Relaxed structures: Im-3m W(110) on Fd-3m La2Hf2O7(110)

12 cells of W(110) on 1 of La2Hf2O7(110), with [1-12] along [1-10]; the film is strained by −1.9% and −1.9% in the plane and +1.6% along its normal. The learned potential PET-MAD placed the film on the substrate, for up to three pairs of terminations. DFT then relaxed up to 6 Å on each side of the interface, with the rest of the substrate held and the rest of the film rigid, and the same atoms of each slab alone.

The strained slab of Im-3m W(110) alone (W72), relaxed in r2SCAN+rVV10:
72
Lattice="7.5917 0 0 0 10.7363 0 0 0 25.6" pbc="T T F"
W 6.137 0.228 7.18
W 3.606 1.123 7.18
W 1.076 2.018 7.18
W 6.137 2.912 7.18
W 3.606 3.807 7.18
W 1.076 4.702 7.18
W 6.137 5.597 7.18
W 3.606 6.491 7.18
W 1.076 7.386 7.18
W 6.137 8.281 7.18
W 3.606 9.175 7.18
W 1.076 10.07 7.18
W 2.341 0.228 9.388
W 7.402 1.123 9.388
W 4.871 2.018 9.388
W 2.341 2.912 9.388
W 7.402 3.807 9.389
W 4.871 4.702 9.388
W 2.341 5.596 9.388
W 7.402 6.491 9.389
W 4.871 7.386 9.388
W 2.341 8.281 9.388
W 7.402 9.175 9.388
W 4.871 10.07 9.388
W 6.136 0.228 11.667
W 3.606 1.123 11.667
W 1.075 2.018 11.667
W 6.136 2.912 11.667
W 3.606 3.807 11.667
W 1.075 4.702 11.667
W 6.136 5.596 11.667
W 3.606 6.491 11.667
W 1.075 7.386 11.667
W 6.136 8.28 11.667
W 3.606 9.175 11.667
W 1.075 10.07 11.667
W 2.341 0.228 13.936
W 7.402 1.123 13.936
W 4.871 2.018 13.936
W 2.341 2.912 13.936
W 7.402 3.807 13.936
W 4.871 4.702 13.936
W 2.341 5.596 13.936
W 7.402 6.491 13.936
W 4.871 7.386 13.936
W 2.341 8.281 13.936
W 7.402 9.175 13.936
W 4.871 10.07 13.936
W 6.14 0.23 16.193
W 3.61 1.124 16.193
W 1.079 2.019 16.193
W 6.14 2.914 16.193
W 3.61 3.808 16.193
W 1.079 4.703 16.193
W 6.14 5.598 16.193
W 3.61 6.492 16.193
W 1.079 7.387 16.193
W 6.14 8.282 16.193
W 3.61 9.177 16.193
W 1.079 10.071 16.193
W 2.347 0.23 18.382
W 7.408 1.124 18.382
W 4.877 2.019 18.382
W 2.347 2.914 18.382
W 7.408 3.808 18.382
W 4.877 4.703 18.382
W 2.347 5.598 18.382
W 7.408 6.492 18.382
W 4.877 7.387 18.382
W 2.347 8.282 18.382
W 7.408 9.177 18.382
W 4.877 10.071 18.382
